Relaxed structures from a DFT study of N on C's site in C (Fd-3m)

They can include metastable forms and reference structures, such as a clean host or a free molecule. Learned potentials proposed many of the starting structures, and made any amorphous part.

A periodic cell (C255N, charge +1), relaxed in r2SCAN:
256
Lattice="-7.1195 7.1195 7.1195 7.1195 -7.1195 7.1195 7.1195 7.1195 -7.1195" pbc="T T T"
C 6.228 6.23 -6.229
C 7.119 5.339 -5.339
C 5.339 7.119 -5.339
C 6.228 4.45 -4.449
C 4.448 6.229 -4.449
C 3.559 3.56 -3.559
C 7.118 3.56 -3.559
C 5.338 5.34 -3.559
C 3.558 7.119 -3.56
C 2.67 2.67 -2.669
C 6.228 2.67 -2.669
C 9.785 2.67 -2.67
C 4.449 4.45 -2.669
C 8.008 4.449 -2.669
C 2.668 6.229 -2.669
C 6.229 6.229 -2.67
C 4.448 8.009 -2.67
C 2.668 9.789 -2.67
C 3.559 1.78 -1.779
C 7.118 1.78 -1.779
C 10.679 1.786 -1.781
C 1.779 3.56 -1.78
C 5.338 3.56 -1.779
C 8.897 3.561 -1.778
C 3.558 5.339 -1.78
C 7.118 5.34 -1.779
C 1.778 7.119 -1.78
C 5.338 7.119 -1.78
C 3.558 8.899 -1.78
C 1.779 10.679 -1.779
C 2.669 0.89 -0.89
C 6.228 0.89 -0.889
C 4.449 2.67 -0.889
C 8.008 2.67 -0.89
C 2.669 4.45 -0.889
C 6.229 4.45 -0.889
C 0.889 6.23 -0.889
C 4.449 6.23 -0.89
C 2.669 8.01 -0.89
C 0.889 9.79 -0.889
C 0 -0.001 0.001
C 3.559 0 0.001
C 7.119 0 0
C 10.678 0 0.001
C 1.778 1.779 -0.001
C 5.338 1.78 0
C 8.899 1.781 0
C -0.001 3.56 0.001
C 3.558 3.56 0
C 7.118 3.56 0.001
C 1.778 5.339 0
C 5.337 5.341 0.001
C -0.001 7.119 0
C 3.558 7.118 0
C 1.78 8.898 0.001
C -0.001 10.679 0.001
C 2.668 -0.89 0.89
C 6.228 -0.89 0.891
C 9.788 -0.89 0.891
C 0.889 0.89 0.891
C 4.448 0.89 0.89
C 8.009 0.889 0.89
C 11.568 0.89 0.892
C -0.891 2.67 0.892
C 2.668 2.67 0.89
C 6.229 2.67 0.89
C 9.788 2.67 0.891
C 0.889 4.45 0.891
C 4.449 4.449 0.891
C 8.009 4.449 0.89
C -0.891 6.229 0.89
C 2.668 6.229 0.89
C 6.231 6.23 0.891
C 0.889 8.01 0.891
C 4.449 8.01 0.888
C -0.891 9.789 0.89
C 2.669 9.792 0.891
C 0.888 11.569 0.89
C 3.559 -1.779 1.781
C 7.119 -1.779 1.779
C 10.678 -1.78 1.78
C 1.779 0 1.781
C 5.339 0.001 1.78
C 8.898 0 1.78
C -0.001 1.78 1.781
C 3.558 1.78 1.78
C 7.119 1.78 1.78
C 10.678 1.78 1.781
C -1.781 3.56 1.781
C 1.778 3.56 1.78
C 5.338 3.559 1.78
C 8.898 3.56 1.781
C -0.001 5.339 1.78
C 3.558 5.339 1.779
C 7.118 5.339 1.781
C -1.781 7.119 1.78
C 1.778 7.118 1.779
C 5.332 7.121 1.782
C -0.002 8.899 1.78
C 3.56 8.893 1.782
C -1.781 10.68 1.78
C 1.778 10.679 1.781
C 6.228 -2.667 2.671
C 9.788 -2.67 2.67
C 0.889 -0.891 2.67
C 4.448 -0.889 2.67
C 8.008 -0.89 2.67
C -0.891 0.89 2.67
C 2.668 0.89 2.67
C 6.229 0.89 2.67
C 9.788 0.89 2.671
C -2.671 2.67 2.671
C 0.889 2.67 2.671
C 4.448 2.67 2.67
C 8.008 2.67 2.67
C -0.891 4.45 2.671
C 2.669 4.449 2.67
C 6.229 4.448 2.67
C -2.671 6.229 2.67
C 0.889 6.23 2.67
C 4.449 6.227 2.671
C -0.891 8.009 2.67
C 2.666 8.01 2.671
C -2.671 9.789 2.67
C 0.888 9.79 2.67
C 3.56 -3.561 3.567
C 1.78 -1.781 3.561
C 5.338 -1.778 3.56
C 8.897 -1.781 3.559
C -0.001 0 3.56
C 3.558 0.001 3.56
C 7.119 0.001 3.56
C -1.781 1.78 3.56
C 1.779 1.78 3.56
C 5.338 1.78 3.56
C 8.898 1.78 3.56
C -3.561 3.56 3.56
C -0.001 3.56 3.56
C 3.558 3.559 3.56
C 7.119 3.559 3.56
C -1.781 5.34 3.56
C 1.78 5.341 3.559
C 5.338 5.337 3.56
C -3.56 7.119 3.56
C -0.002 7.119 3.56
C 3.56 7.121 3.554
C -1.781 8.899 3.56
C 1.776 8.899 3.56
C 4.449 -2.667 4.45
C 0.889 0.89 4.45
C -0.891 2.67 4.45
C -2.671 4.45 4.45
C 6.228 6.227 4.45
C 6.238 -4.44 4.459
C 8.008 -2.67 4.453
C 2.669 -0.89 4.45
C 6.229 -0.889 4.45
C 4.448 0.89 4.45
C 8.008 0.89 4.45
C 2.668 2.67 4.45
C 6.229 2.67 4.45
C 4.448 4.448 4.45
C 8.008 4.449 4.45
C 0.889 4.45 4.451
C -4.451 6.23 4.45
C -0.891 6.229 4.45
C 2.669 6.23 4.453
C -2.671 8.009 4.45
C 0.888 8.009 4.45
C 4.439 8 4.459
C 5.332 -3.561 5.339
C 3.557 -1.779 5.341
C 7.118 -1.779 5.34
C 1.778 0 5.34
C 5.338 0.001 5.34
C -0.001 1.78 5.34
C 3.558 1.78 5.341
C 7.119 1.78 5.341
C -1.781 3.56 5.34
C 1.779 3.56 5.34
C 5.339 3.559 5.34
C -3.561 5.339 5.34
C -0.001 5.34 5.34
C 3.559 5.339 5.34
C 7.119 5.339 5.341
C -5.34 7.118 5.341
C -1.781 7.119 5.341
C 1.778 7.12 5.34
C 5.345 7.121 5.339
C 6.228 -6.229 6.233
C 4.449 -4.45 6.233
C 8.008 -4.447 6.229
C 2.668 -2.669 6.23
C 6.231 -2.67 6.229
C 0.889 -0.89 6.23
C 4.449 -0.89 6.23
C -0.891 0.89 6.229
C 2.668 0.889 6.231
C 6.229 0.89 6.23
C -2.671 2.67 6.229
C 0.889 2.67 6.23
C 4.448 2.67 6.23
C -4.451 4.45 6.23
C -0.891 4.449 6.23
C 2.668 4.449 6.23
C 6.228 4.449 6.23
C -6.23 6.229 6.23
C -2.671 6.229 6.231
C 0.888 6.229 6.23
C 4.446 6.23 6.229
C 2.669 8.006 6.229
C 5.338 -5.34 7.122
C 3.558 -3.559 7.121
C 1.778 -1.78 7.12
C 5.337 -1.781 7.119
C -0.001 0 7.119
C 3.558 0 7.12
C -1.781 1.78 7.118
C 1.778 1.781 7.121
C 5.338 1.78 7.12
C -3.561 3.56 7.119
C 0 3.561 7.119
C 3.559 3.56 7.12
C -5.34 5.339 7.12
C -1.78 5.339 7.121
C 1.779 5.34 7.12
C 5.34 5.341 7.119
C 4.449 -2.67 8.01
C 2.669 -0.89 8.01
C 0.888 0.887 8.01
C 4.449 0.89 8.01
C -0.891 2.67 8.007
C 2.669 2.67 8.01
C -2.674 4.449 8.01
C 0.889 4.45 8.01
C 4.448 4.45 8.009
C 3.558 -1.78 8.9
C 1.779 0 8.9
C -0.003 1.786 8.901
C 3.559 1.78 8.9
C -1.775 3.558 8.901
C 1.78 3.561 8.899
C 2.668 -2.669 9.789
C 0.888 -0.889 9.787
C -0.882 0.881 9.78
C 2.67 0.89 9.79
C -2.68 2.679 9.78
C 0.891 2.67 9.79
C -4.45 4.449 9.787
C 1.778 -1.779 10.681
C -0.003 0.001 10.686
N -1.781 1.78 10.68
C 1.781 1.78 10.68
C -0.003 3.558 10.673
C 0.891 0.89 11.569
C -0.003 1.773 12.458

A periodic cell (C255N, net moment 1 μB), relaxed in r2SCAN:
256
Lattice="-7.1195 7.1195 7.1195 7.1195 -7.1195 7.1195 7.1195 7.1195 -7.1195" pbc="T T T"
C 7.119 5.34 -5.341
C 6.229 4.45 -4.451
C 4.45 6.231 -4.452
C 8.011 6.226 -4.45
C 3.56 3.561 -3.56
C 5.34 5.34 -3.561
C 8.903 5.333 -3.559
C 3.563 7.124 -3.561
C 7.12 7.117 -3.56
C 2.671 2.672 -2.667
C 4.45 4.45 -2.671
C 8.01 4.447 -2.671
C 2.677 6.238 -2.671
C 6.23 6.228 -2.671
C 4.451 8.011 -2.672
C 3.56 1.779 -1.778
C 1.791 3.567 -1.772
C 5.34 3.557 -1.782
C 8.9 3.558 -1.781
C 3.563 5.341 -1.781
C 7.119 5.338 -1.781
C 1.78 7.123 -1.781
C 5.339 7.119 -1.782
C 3.558 8.9 -1.782
C 2.67 0.891 -0.887
C 6.229 0.888 -0.889
C 0.915 2.673 -0.864
C 4.45 2.668 -0.89
C 8.01 2.668 -0.892
C 6.229 4.445 -0.894
C 2.675 4.452 -0.887
C 0.891 6.236 -0.887
C 4.449 6.227 -0.895
C 8.009 6.228 -0.89
C 2.666 8.01 -0.895
C 6.228 8.008 -0.892
C 4.447 9.789 -0.892
C 2.667 11.57 -0.89
C 3.56 -0.002 0.002
C 7.119 -0.002 0.001
C 1.793 1.782 0.014
C 5.34 1.778 0.001
C 8.903 1.78 -0.006
C 0.006 3.567 0.013
C 3.563 3.558 0.002
C 7.119 3.558 -0.002
C 1.779 5.34 0.001
C 5.338 5.332 -0.007
C 8.899 5.339 0
C -0.003 7.123 0.002
C 3.554 7.115 -0.008
C 7.115 7.116 -0.001
C 1.771 8.899 -0.007
C 5.335 8.896 -0.004
C 3.556 10.676 -0.001
C 1.778 12.46 0
C 2.67 -0.893 0.891
C 6.229 -0.894 0.894
C 9.789 -0.889 0.888
C 13.349 -0.887 0.887
C 0.892 0.891 0.892
C 4.45 0.888 0.892
C 8.011 0.889 0.887
C 11.57 0.892 0.887
C -0.889 2.672 0.893
C 2.677 2.668 0.899
C 6.23 2.668 0.889
C 9.791 2.67 0.887
C 4.449 4.444 0.888
C 8.009 4.449 0.889
C 0.891 4.452 0.897
C -0.893 6.238 0.899
C 2.666 6.227 0.887
C 6.225 6.217 0.878
C 0.884 8.01 0.888
C 4.44 8 0.875
C 2.656 9.786 0.878
C 0.888 11.57 0.889
C 7.118 -1.784 1.785
C 10.679 -1.779 1.778
C 1.78 -0.002 1.781
C 5.34 -0.003 1.782
C 8.9 0.001 1.778
C 12.459 0.001 1.778
C 0 1.779 1.781
C 3.563 1.778 1.785
C 7.12 1.779 1.778
C 10.679 1.781 1.778
C -1.781 3.561 1.781
C 1.78 3.558 1.784
C 5.339 3.557 1.78
C 8.899 3.56 1.778
C -0.003 5.341 1.784
C 3.554 5.331 1.776
C 7.115 5.338 1.777
C -1.783 7.124 1.785
C 1.77 7.115 1.776
C 5.329 7.094 1.755
C -0.004 8.9 1.78
C 3.533 8.89 1.755
C 1.777 10.676 1.777
C 6.182 7.988 2.649
C 4.427 9.743 2.649
C 6.231 -2.677 2.684
C 9.79 -2.667 2.671
C 4.451 -0.893 2.672
C 8.011 -0.888 2.671
C -0.89 0.889 2.669
C 2.67 0.888 2.672
C 6.23 0.889 2.67
C 9.79 0.892 2.668
C 0.889 2.668 2.672
C 4.451 2.667 2.672
C 8.009 2.67 2.668
C -0.893 4.45 2.672
C 2.666 4.444 2.671
C 6.228 4.447 2.668
C 9.785 4.453 2.669
C -2.673 6.231 2.672
C 0.884 6.227 2.671
C 4.44 6.214 2.661
C 7.998 6.237 2.669
C -0.894 8.011 2.672
C 2.653 8 2.661
C 0.887 9.789 2.668
C 2.676 11.559 2.669
N 5.205 8.765 3.426
C 7.139 -3.539 3.587
C 5.341 -1.783 3.563
C 8.912 -1.766 3.563
C 3.56 -0.003 3.561
C 7.119 0.001 3.56
C -1.78 1.78 3.559
C 1.779 1.778 3.561
C 5.339 1.779 3.561
C 8.898 1.781 3.558
C -0.003 3.557 3.561
C 3.558 3.557 3.561
C 7.118 3.56 3.559
C 10.676 3.562 3.56
C -1.783 5.34 3.561
C 1.771 5.332 3.56
C 5.335 5.335 3.557
C 8.892 5.345 3.56
C -0.004 7.119 3.561
C 3.533 7.094 3.551
C 7.099 7.132 3.564
C -1.782 8.9 3.561
C 1.774 8.896 3.557
C -0.001 10.679 3.559
C 3.571 10.66 3.564
C 8.008 0.891 4.448
C -0.892 2.669 4.45
C 6.227 2.67 4.449
C 9.787 2.671 4.448
C 4.447 4.447 4.449
C 8.006 4.452 4.449
C 2.656 6.217 4.447
C 6.225 6.231 4.447
C 0.887 8.008 4.449
C 4.427 7.988 4.404
C -0.891 9.788 4.449
C 2.67 9.786 4.447
C 4.462 -2.677 4.452
C 8.034 -2.644 4.454
C 2.672 -0.894 4.451
C 6.231 -0.888 4.453
C 0.889 0.888 4.45
C 4.448 0.889 4.451
C 2.667 2.668 4.452
C 0.884 4.445 4.451
C -2.673 4.45 4.45
C -0.893 6.228 4.452
C -2.672 8.009 4.451
C 6.378 -4.3 4.6
C 3.563 -1.784 5.34
C 7.125 -1.768 5.347
C 1.779 -0.002 5.34
C 5.338 0.001 5.341
C -0.002 1.778 5.34
C 3.556 1.779 5.342
C 7.116 1.781 5.338
C -1.783 3.559 5.34
C 1.777 3.558 5.341
C 5.337 3.56 5.34
C 8.896 3.561 5.338
C -3.563 5.34 5.34
C -0.003 5.338 5.341
C 3.556 5.338 5.337
C 7.116 5.342 5.338
C -1.782 7.117 5.342
C 1.777 7.116 5.337
C 5.342 7.132 5.32
C -0.001 8.898 5.34
C 3.571 8.903 5.32
C 7.139 -5.313 5.361
C 5.366 -3.539 5.361
C 6.231 -6.216 6.223
C 4.462 -4.447 6.223
C 2.671 -2.671 6.229
C 4.449 -0.888 6.233
C 2.665 0.889 6.233
C 6.227 0.892 6.23
C 0.886 2.668 6.232
C 4.446 2.67 6.231
C 8.004 2.67 6.226
C -0.893 4.447 6.232
C 2.667 4.449 6.231
C 6.227 4.452 6.228
C -2.672 6.226 6.233
C 0.888 6.228 6.231
C 4.447 6.237 6.22
C 2.676 8.008 6.22
C 6.232 -2.644 6.256
C 7.118 -7.115 7.116
C 5.341 -5.337 7.117
C 3.563 -3.56 7.116
C 5.341 -1.766 7.134
C 3.556 0.001 7.121
C 1.773 1.78 7.125
C 5.336 1.781 7.12
C -0.003 3.558 7.122
C 3.556 3.56 7.12
C 7.116 3.561 7.118
C -1.781 5.333 7.125
C 1.778 5.339 7.12
C 5.339 5.344 7.114
C 3.561 7.122 7.114
C 4.449 -2.667 8.012
C 2.666 -0.889 8.011
C 0.879 0.888 8.017
C 4.446 0.892 8.011
C -0.895 2.666 8.011
C 2.665 2.67 8.013
C 6.226 2.671 8.009
C -2.672 4.44 8.017
C 0.887 4.448 8.013
C 4.448 4.453 8.007
C 3.556 -1.779 8.901
C 1.773 0.002 8.902
C -0.021 1.784 8.912
C 3.556 1.781 8.901
C -1.777 3.54 8.912
C 1.775 3.559 8.904
C 5.338 3.562 8.898
C -3.559 5.334 8.902
C 4.448 -4.448 9.789
C 2.665 0.892 9.792
C 0.881 2.672 9.803
C 4.448 2.671 9.789
C 3.556 0.001 10.681
C 1.776 1.783 10.683
C 2.665 -0.887 11.57
C 0.881 0.903 11.572
C 1.775 0.004 12.459
C 0.887 -0.887 13.348

A periodic cell (C255N, charge -1), relaxed in r2SCAN:
256
Lattice="-7.1195 7.1195 7.1195 7.1195 -7.1195 7.1195 7.1195 7.1195 -7.1195" pbc="T T T"
C 3.559 3.561 -3.56
C 5.34 5.34 -3.562
C 8.905 5.331 -3.559
C 3.566 7.127 -3.561
C 7.121 7.117 -3.56
C 2.67 2.673 -2.666
C 4.45 4.449 -2.672
C 8.012 4.446 -2.671
C 2.681 6.241 -2.674
C 6.23 6.228 -2.672
C 4.452 8.013 -2.673
C 3.559 1.78 -1.778
C 1.791 3.566 -1.773
C 5.34 3.556 -1.783
C 8.903 3.556 -1.783
C 3.563 5.341 -1.783
C 7.12 5.336 -1.783
C 5.34 7.118 -1.783
C 3.557 8.9 -1.783
C 2.671 0.891 -0.884
C 0.918 2.668 -0.86
C 4.45 2.667 -0.89
C 8.012 2.668 -0.893
C 6.229 4.442 -0.897
C 2.675 4.45 -0.889
C 0.889 6.236 -0.889
C 4.449 6.225 -0.897
C 8.009 6.227 -0.891
C 2.664 8.009 -0.897
C 6.227 8.007 -0.892
C 4.446 9.788 -0.892
C 2.667 11.57 -0.891
C 3.56 -0.003 0.002
C 1.8 1.784 0.021
C 5.34 1.777 0.001
C 8.905 1.78 -0.008
C 0.006 3.566 0.013
C 3.563 3.556 0.002
C 7.12 3.557 -0.003
C 1.778 5.339 0
C 5.339 5.327 -0.012
C 8.899 5.338 -0.001
C 3.553 7.113 -0.012
C 7.114 7.115 -0.002
C 1.766 8.9 -0.012
C 5.333 8.894 -0.005
C 3.554 10.675 -0.002
C 1.777 12.46 -0.001
C 6.23 -0.896 0.896
C 13.35 -0.885 0.885
C 0.894 0.891 0.893
C 4.451 0.886 0.893
C 8.013 0.889 0.886
C 11.572 0.894 0.884
C -0.888 2.673 0.892
C 2.681 2.665 0.902
C 6.23 2.667 0.889
C 9.793 2.672 0.885
C 4.449 4.442 0.886
C 8.009 4.448 0.888
C 0.889 4.45 0.896
C -0.896 6.241 0.902
C 2.664 6.224 0.885
C 6.222 6.209 0.87
C 0.881 8.009 0.886
C 4.436 7.997 0.87
C 2.649 9.783 0.87
C 0.887 11.57 0.888
C 5.33 7.084 1.745
C 3.523 8.891 1.745
C 7.117 -1.786 1.789
C 10.679 -1.778 1.777
C 1.781 -0.003 1.782
C 5.34 -0.004 1.783
C 8.9 0.001 1.777
C 12.46 0.002 1.776
C 0 1.78 1.78
C 3.566 1.778 1.788
C 7.121 1.779 1.778
C 10.68 1.782 1.776
C -1.781 3.561 1.78
C 1.78 3.556 1.785
C 5.34 3.556 1.779
C 8.899 3.56 1.777
C -0.005 5.341 1.785
C 3.553 5.327 1.774
C 7.114 5.337 1.775
C -1.783 7.127 1.788
C 1.767 7.113 1.774
C -0.005 8.9 1.779
C 1.776 10.675 1.775
C -0.001 12.46 1.777
C 6.163 7.983 2.643
C 4.422 9.724 2.643
C 6.233 -2.684 2.688
C 9.79 -2.665 2.672
C 0.893 -0.894 2.669
C 4.452 -0.896 2.674
C 8.013 -0.888 2.672
C 11.571 -0.887 2.667
C -0.889 0.89 2.668
C 2.672 0.886 2.673
C 6.231 0.888 2.67
C 9.791 0.893 2.667
C 0.888 2.667 2.672
C 4.452 2.666 2.674
C 8.009 2.67 2.667
C -0.894 4.449 2.672
C 2.664 4.442 2.67
C 6.227 4.447 2.667
C -2.675 6.233 2.673
C 0.881 6.225 2.67
C 4.436 6.209 2.658
C 7.994 6.24 2.669
C -0.895 8.013 2.674
C 2.648 7.997 2.658
C 0.886 9.788 2.667
C -0.891 11.57 2.667
C 2.679 11.554 2.669
N 5.133 8.694 3.355
C 7.136 -3.542 3.608
C 5.343 -1.788 3.565
C 8.919 -1.759 3.565
C 3.561 -0.004 3.562
C 7.119 0 3.56
C -1.78 1.781 3.559
C 1.779 1.777 3.562
C 5.34 1.778 3.561
C 8.898 1.781 3.557
C -0.005 3.556 3.562
C 3.557 3.556 3.561
C 7.117 3.56 3.558
C 10.675 3.562 3.559
C -1.784 5.34 3.562
C 1.766 5.327 3.56
C 5.333 5.334 3.555
C 8.89 5.346 3.56
C -0.005 7.118 3.561
C 3.523 7.084 3.552
C 7.093 7.137 3.564
C -1.782 8.901 3.561
C 1.773 8.894 3.555
C -0.001 10.678 3.558
C 3.576 10.654 3.564
C 8.038 -2.64 4.448
C 8.008 0.891 4.447
C -0.893 2.668 4.45
C 6.227 2.669 4.449
C 9.786 2.672 4.447
C 4.446 4.447 4.448
C 8.004 4.453 4.448
C 2.649 6.209 4.444
C 6.223 6.233 4.445
C 0.886 8.007 4.448
C 4.422 7.983 4.385
C -0.892 9.788 4.449
C 2.672 9.784 4.445
C 4.466 -2.684 4.455
C 2.674 -0.896 4.452
C 6.231 -0.888 4.453
C 0.889 0.887 4.45
C 4.448 0.888 4.452
C 2.667 2.667 4.452
C 0.881 4.442 4.451
C -2.674 4.45 4.45
C -0.894 6.228 4.452
C -2.673 8.009 4.452
C 6.396 -4.282 4.618
C 3.567 -1.786 5.339
C 7.125 -1.767 5.347
C 1.779 -0.003 5.34
C 5.338 0 5.341
C 8.9 0.004 5.337
C -0.002 1.777 5.34
C 3.556 1.779 5.342
C 7.115 1.781 5.336
C -1.783 3.559 5.34
C 1.775 3.557 5.342
C 5.336 3.56 5.339
C 8.895 3.562 5.337
C -3.564 5.34 5.34
C -0.004 5.336 5.342
C 3.554 5.337 5.336
C 7.115 5.344 5.337
C -1.782 7.117 5.342
C 1.776 7.115 5.336
C 5.343 7.137 5.315
C -0.001 8.897 5.339
C 3.576 8.904 5.314
C 7.136 -5.291 5.358
C 5.387 -3.542 5.358
C 6.233 -6.212 6.216
C 4.466 -4.445 6.216
C 2.674 -2.672 6.228
C 4.45 -0.888 6.235
C 2.664 0.889 6.234
C 6.225 0.891 6.23
C 0.885 2.668 6.233
C 4.446 2.67 6.231
C 8.001 2.67 6.223
C -0.893 4.446 6.233
C 2.667 4.448 6.231
C 6.226 4.453 6.226
C -2.672 6.225 6.234
C 0.887 6.227 6.231
C 4.448 6.24 6.215
C -0.891 8.006 6.231
C 2.679 8.008 6.215
C 6.226 -2.64 6.26
C 7.117 -7.111 7.114
C 5.343 -5.335 7.112
C 3.567 -3.561 7.114
C 5.343 -1.759 7.141
C 3.556 0.001 7.122
C 7.115 0.004 7.121
C 1.77 1.78 7.127
C 5.335 1.781 7.12
C -0.004 3.556 7.124
C 3.555 3.56 7.121
C 7.115 3.562 7.117
C -1.781 5.331 7.127
C 1.777 5.338 7.121
C 5.338 5.346 7.111
C -0.001 7.116 7.121
C 3.562 7.122 7.112
C 4.45 -2.665 8.012
C 2.665 -0.888 8.011
C 0.874 0.889 8.02
C 4.445 0.893 8.013
C -0.897 2.664 8.014
C 2.663 2.672 8.015
C 6.225 2.672 8.008
C -2.672 4.435 8.02
C 0.887 4.448 8.015
C 4.448 4.454 8.005
C -4.449 6.226 8.011
C 2.67 6.231 8.006
C 3.556 -1.778 8.901
C 1.771 0.003 8.903
C -0.027 1.784 8.917
C 3.554 1.782 8.902
C -1.777 3.534 8.917
C 1.772 3.559 8.908
C 5.337 3.562 8.897
C -3.558 5.331 8.903
C 4.448 -4.448 9.788
C 2.664 -2.665 9.789
C 2.662 0.894 9.794
C 0.874 2.675 9.807
C 4.446 2.672 9.789
C 3.554 0.002 10.681
C 1.77 1.784 10.684
C 2.663 -0.885 11.571
C 0.874 0.907 11.574
C 1.772 0.008 12.459
C 0.887 -0.885 13.348
